Relaxed surfaces of KSrRh3PtBi4 (P4/nmm)

Miller indices refer to the conventional cell with roughly a = 4.7 Å, c = 23.8 Å. A slab's termination, or an adsorbate's site, needn't be the most stable one. Unless it was free, the lattice is the bulk crystal's, which may come from another functional.

A (001) slab (16 Bi, 4 K, 4 Pt, 12 Rh and 4 Sr atoms), relaxed in r2SCAN+rVV10 with the first 26 atoms held:
40
Lattice="6.2778 0 0 0 6.2778 0 0 0 40.8639" pbc="T T F"
Bi 4.708 0 12.608
Bi 1.569 3.139 12.608
K 1.569 0 14.453
K 4.708 3.139 14.453
Bi 4.708 0 16.258
Bi 1.569 3.139 16.258
Rh 0 1.569 17.78
Rh 3.139 1.569 17.78
Rh 0 4.708 17.78
Rh 3.139 4.708 17.78
Bi 1.569 0 19.264
Bi 4.708 3.139 19.264
Sr 4.708 0 20.708
Sr 1.569 3.139 20.708
Pt 1.569 0 21.943
Pt 4.708 3.139 21.943
Bi 0 1.569 23.769
Bi 3.139 1.569 23.769
Bi 0 4.708 23.769
Bi 3.139 4.708 23.769
Pt 4.708 0 25.594
Pt 1.569 3.139 25.594
Sr 1.569 0 26.829
Sr 4.708 3.139 26.829
Bi 4.708 0 28.273
Bi 1.569 3.139 28.273
K 4.708 0 8.203
Bi 1.569 0 9.619
Bi 4.708 3.139 9.619
Rh 0.001 1.57 11.121
Rh 3.138 1.57 11.121
Rh 0.001 4.708 11.121
Rh 3.138 4.708 11.121
Rh 0 1.57 29.761
Rh 3.139 1.57 29.761
Rh 0 4.708 29.761
Rh 3.139 4.708 29.761
Bi 1.569 0 31.299
Bi 4.708 3.139 31.299
K 1.569 3.139 32.724

A (001) slab (8 Bi, 2 K, 2 Pt, 6 Rh and 2 Sr atoms), relaxed in r2SCAN+rVV10 with the first 12 atoms held:
20
Lattice="4.4391 0 0 0 4.4391 0 0 0 39.0595" pbc="T T F"
Sr 3.329 3.329 12.23
Pt 1.11 1.11 13.465
Bi 3.329 1.11 15.291
Bi 1.11 3.329 15.291
Pt 3.329 3.329 17.117
Sr 1.11 1.11 18.351
Bi 3.329 3.329 19.795
Rh 3.329 1.11 21.279
Rh 1.11 3.329 21.279
Bi 1.11 1.11 22.802
K 3.329 3.329 24.606
Bi 1.11 1.11 26.451
Bi 3.329 3.329 7.787
Rh 3.329 1.11 9.31
Rh 1.11 3.329 9.31
Bi 1.11 1.11 10.782
Rh 3.329 1.11 27.947
Rh 1.11 3.329 27.947
Bi 3.329 3.329 29.456
K 1.11 1.11 30.883

A (001) slab (16 Bi, 4 K, 4 Pt, 12 Rh and 4 Sr atoms), relaxed in RPBE with the first 21 atoms held:
40
Lattice="6.611 0 0 0 6.611 0 0 0 40.6623" pbc="T T F"
K 1.653 3.305 7.05
Bi 1.653 0 8.442
Bi 4.958 3.305 8.442
Rh 0 1.653 9.881
Rh 3.305 1.653 9.881
Rh 0 4.958 9.881
Rh 3.305 4.958 9.881
Bi 4.958 0 11.288
Bi 1.653 3.305 11.288
Sr 1.653 0 12.702
Sr 4.958 3.305 12.702
Pt 4.958 0 14.027
Pt 1.653 3.305 14.027
Bi 0 1.653 15.751
Bi 3.305 1.653 15.751
Bi 0 4.958 15.751
Bi 3.305 4.958 15.751
Pt 1.653 0 17.476
Pt 4.958 3.305 17.476
Sr 4.958 0 18.8
Sr 1.653 3.305 18.8
Bi 1.653 0 20.216
Bi 4.958 3.305 20.216
Rh 0.001 1.654 21.625
Rh 3.304 1.654 21.625
Rh 0.001 4.957 21.625
Rh 3.304 4.957 21.625
Bi 4.958 0 23.046
Bi 1.653 3.305 23.053
K 1.653 0 24.976
K 4.958 3.305 24.976
Bi 4.958 0 26.918
Bi 1.653 3.305 26.944
Rh 3.309 1.649 28.33
Rh 6.608 1.649 28.33
Rh 3.309 4.962 28.33
Rh 6.608 4.962 28.33
Bi 1.653 0 29.753
Bi 4.958 3.305 29.753
K 4.958 0 31.142

A (001) slab with H added as an adsorbate (16 Bi, 1 H, 4 K, 4 Pt, 12 Rh and 4 Sr atoms), relaxed in RPBE with the first 21 atoms held:
41
Lattice="6.611 0 0 0 6.611 0 0 0 40.6623" pbc="T T F"
K 1.653 3.305 7.05
Bi 1.653 0 8.442
Bi 4.958 3.305 8.442
Rh 0 1.653 9.881
Rh 3.305 1.653 9.881
Rh 0 4.958 9.881
Rh 3.305 4.958 9.881
Bi 4.958 0 11.288
Bi 1.653 3.305 11.288
Sr 1.653 0 12.702
Sr 4.958 3.305 12.702
Pt 4.958 0 14.027
Pt 1.653 3.305 14.027
Bi 0 1.653 15.751
Bi 3.305 1.653 15.751
Bi 0 4.958 15.751
Bi 3.305 4.958 15.751
Pt 1.653 0 17.476
Pt 4.958 3.305 17.476
Sr 4.958 0 18.8
Sr 1.653 3.305 18.8
Bi 1.656 0 20.212
Bi 4.955 3.305 20.211
Rh 6.599 1.64 21.614
Rh 3.302 1.658 21.627
Rh 3.302 4.953 21.627
Rh 6.599 4.971 21.614
Bi 4.948 0 23.049
Bi 1.63 3.305 23.027
K 1.648 0 24.941
K 4.922 3.305 24.947
Bi 1.602 3.305 26.811
Bi 5.008 0 26.949
Rh 3.172 1.56 28.179
Rh 3.172 5.051 28.179
Rh 6.563 1.802 28.406
Rh 6.563 4.809 28.406
H 0.376 3.305 29.229
Bi 1.55 0 29.715
Bi 4.561 3.305 29.703
K 4.874 0 31.086

A (001) slab with H added as an adsorbate (16 Bi, 1 H, 4 K, 4 Pt, 12 Rh and 4 Sr atoms), relaxed in RPBE with the first 19 atoms held:
41
Lattice="6.611 0 0 0 6.611 0 0 0 40.6623" pbc="T T F"
K 4.958 0 7.057
Bi 1.653 0 8.441
Bi 4.958 3.305 8.441
Rh 0.001 1.654 9.863
Rh 3.304 1.654 9.863
Rh 0.001 4.957 9.863
Rh 3.304 4.957 9.863
Bi 4.958 0 11.263
Bi 1.653 3.305 11.263
K 1.653 0 13.19
K 4.958 3.305 13.19
Bi 4.958 0 15.12
Bi 1.653 3.305 15.12
Rh 0 1.653 16.541
Rh 3.305 1.653 16.541
Rh 0 4.958 16.541
Rh 3.305 4.958 16.541
Bi 1.653 0 17.948
Bi 4.958 3.305 17.948
Sr 4.965 0.003 19.365
Sr 1.653 3.307 19.358
Pt 1.657 0.009 20.689
Pt 4.997 3.311 20.691
Bi 0.027 1.666 22.416
Bi 3.319 1.668 22.403
Bi 0.026 4.966 22.412
Bi 3.32 4.963 22.401
Pt 4.968 0.011 24.093
Pt 1.66 3.321 24.168
Sr 4.957 3.324 25.447
Sr 1.711 0.018 25.459
Bi 5.023 0.02 26.826
Bi 1.605 3.326 26.911
Rh 3.456 1.784 28.178
Rh 3.458 4.867 28.181
Rh 0.119 1.493 28.417
Rh 0.113 5.159 28.422
H 6.235 0.015 29.281
Bi 5.12 3.323 29.716
Bi 2.104 0.02 29.75
K 1.792 3.327 31.113

A (001) slab with H added as an adsorbate (16 Bi, 1 H, 4 K, 4 Pt, 12 Rh and 4 Sr atoms), relaxed in RPBE with the first 19 atoms held:
41
Lattice="6.611 0 0 0 6.611 0 0 0 40.6623" pbc="T T F"
K 4.958 0 7.057
Bi 1.653 0 8.441
Bi 4.958 3.305 8.441
Rh 0.001 1.654 9.863
Rh 3.304 1.654 9.863
Rh 0.001 4.957 9.863
Rh 3.304 4.957 9.863
Bi 4.958 0 11.263
Bi 1.653 3.305 11.263
K 1.653 0 13.19
K 4.958 3.305 13.19
Bi 4.958 0 15.12
Bi 1.653 3.305 15.12
Rh 0 1.653 16.541
Rh 3.305 1.653 16.541
Rh 0 4.958 16.541
Rh 3.305 4.958 16.541
Bi 1.653 0 17.948
Bi 4.958 3.305 17.948
Sr 1.656 3.309 19.367
Sr 4.956 6.608 19.36
Pt 1.681 0.005 20.689
Pt 4.963 3.334 20.689
Bi 6.601 1.643 22.382
Bi 3.315 1.654 22.405
Bi 0.001 4.968 22.405
Bi 3.299 4.952 22.412
Pt 1.628 3.281 24.103
Pt 4.95 6.603 24.158
Sr 1.633 0.056 25.454
Sr 5.014 3.286 25.454
Bi 1.741 3.394 26.826
Bi 4.916 6.568 26.908
Rh 0.028 1.681 28.103
Rh 3.264 1.658 28.265
Rh 0.006 4.917 28.265
Rh 3.324 4.977 28.52
Bi 1.531 0.071 29.725
Bi 5.029 3.184 29.725
H 3.87 5.522 29.94
K 1.718 3.371 31.14

A (001) slab (16 Bi, 4 K, 4 Pt, 12 Rh and 4 Sr atoms), relaxed in RPBE with the first 19 atoms held:
40
Lattice="6.611 0 0 0 6.611 0 0 0 40.6623" pbc="T T F"
K 4.958 0 7.057
Bi 1.653 0 8.441
Bi 4.958 3.305 8.441
Rh 0.001 1.654 9.863
Rh 3.304 1.654 9.863
Rh 0.001 4.957 9.863
Rh 3.304 4.957 9.863
Bi 4.958 0 11.263
Bi 1.653 3.305 11.263
K 1.653 0 13.19
K 4.958 3.305 13.19
Bi 4.958 0 15.12
Bi 1.653 3.305 15.12
Rh 0 1.653 16.541
Rh 3.305 1.653 16.541
Rh 0 4.958 16.541
Rh 3.305 4.958 16.541
Bi 1.653 0 17.948
Bi 4.958 3.305 17.948
Sr 4.96 0 19.359
Sr 1.654 3.305 19.361
Pt 1.661 0 20.685
Pt 4.967 3.305 20.685
Bi 0.001 1.649 22.402
Bi 3.31 1.652 22.402
Bi 0.001 4.961 22.402
Bi 3.311 4.959 22.402
Pt 4.956 0 24.136
Pt 1.652 3.306 24.105
Sr 1.656 0 25.441
Sr 4.961 3.305 25.442
Bi 1.657 3.305 26.841
Bi 4.963 0 26.874
Rh 0.013 1.659 28.264
Rh 3.303 1.661 28.263
Rh 3.303 4.95 28.263
Rh 0.013 4.952 28.264
Bi 1.66 0 29.7
Bi 4.965 3.305 29.699
K 1.659 3.305 31.096

A (001) slab with S added as an adsorbate (16 Bi, 4 K, 4 Pt, 12 Rh, 1 S and 4 Sr atoms), relaxed in RPBE with the first 19 atoms held:
41
Lattice="6.611 0 0 0 6.611 0 0 0 40.6623" pbc="T T F"
K 4.958 0 7.057
Bi 1.653 0 8.441
Bi 4.958 3.305 8.441
Rh 0.001 1.654 9.863
Rh 3.304 1.654 9.863
Rh 0.001 4.957 9.863
Rh 3.304 4.957 9.863
Bi 4.958 0 11.263
Bi 1.653 3.305 11.263
K 1.653 0 13.19
K 4.958 3.305 13.19
Bi 4.958 0 15.12
Bi 1.653 3.305 15.12
Rh 0 1.653 16.541
Rh 3.305 1.653 16.541
Rh 0 4.958 16.541
Rh 3.305 4.958 16.541
Bi 1.653 0 17.948
Bi 4.958 3.305 17.948
Sr 1.653 3.305 19.34
Sr 4.958 0 19.387
Pt 1.653 0 20.697
Pt 4.958 3.305 20.697
Bi 0.031 1.684 22.419
Bi 3.274 1.684 22.419
Bi 0.031 4.927 22.419
Bi 3.274 4.927 22.419
Pt 4.958 0 23.926
Pt 1.653 3.305 24.335
Sr 1.653 0 25.546
Sr 4.958 3.305 25.546
Bi 4.958 0 26.625
Bi 1.653 3.305 27.105
Rh 3.444 1.514 28.402
Rh 6.472 1.514 28.402
Rh 3.444 5.097 28.402
Rh 6.472 5.097 28.402
S 4.958 0 29.706
Bi 1.653 0 29.841
Bi 4.958 3.305 29.841
K 1.653 3.305 31.191

A (001) slab with S added as an adsorbate (16 Bi, 4 K, 4 Pt, 12 Rh, 1 S and 4 Sr atoms), relaxed in RPBE with the first 19 atoms held:
41
Lattice="6.611 0 0 0 6.611 0 0 0 40.6623" pbc="T T F"
K 4.958 0 7.057
Bi 1.653 0 8.441
Bi 4.958 3.305 8.441
Rh 0.001 1.654 9.863
Rh 3.304 1.654 9.863
Rh 0.001 4.957 9.863
Rh 3.304 4.957 9.863
Bi 4.958 0 11.263
Bi 1.653 3.305 11.263
K 1.653 0 13.19
K 4.958 3.305 13.19
Bi 4.958 0 15.12
Bi 1.653 3.305 15.12
Rh 0 1.653 16.541
Rh 3.305 1.653 16.541
Rh 0 4.958 16.541
Rh 3.305 4.958 16.541
Bi 1.653 0 17.948
Bi 4.958 3.305 17.948
Sr 4.963 0.005 19.37
Sr 1.647 3.3 19.366
Pt 1.635 0.014 20.693
Pt 4.972 3.288 20.693
Bi 0.003 1.656 22.433
Bi 3.304 1.65 22.407
Bi 3.301 4.954 22.384
Bi 6.609 4.957 22.407
Pt 4.94 6.593 24.127
Pt 1.663 3.316 24.17
Sr 4.898 3.344 25.479
Sr 1.692 6.551 25.479
Bi 5.026 0.068 26.851
Bi 1.55 3.203 26.912
Rh 3.301 4.953 28.084
Rh 3.431 1.779 28.267
Rh 0.127 5.084 28.267
Rh 6.575 1.617 28.466
Bi 1.869 0.053 29.72
Bi 5.011 3.522 29.72
S 6.166 1.208 30.924
K 1.711 3.363 31.381
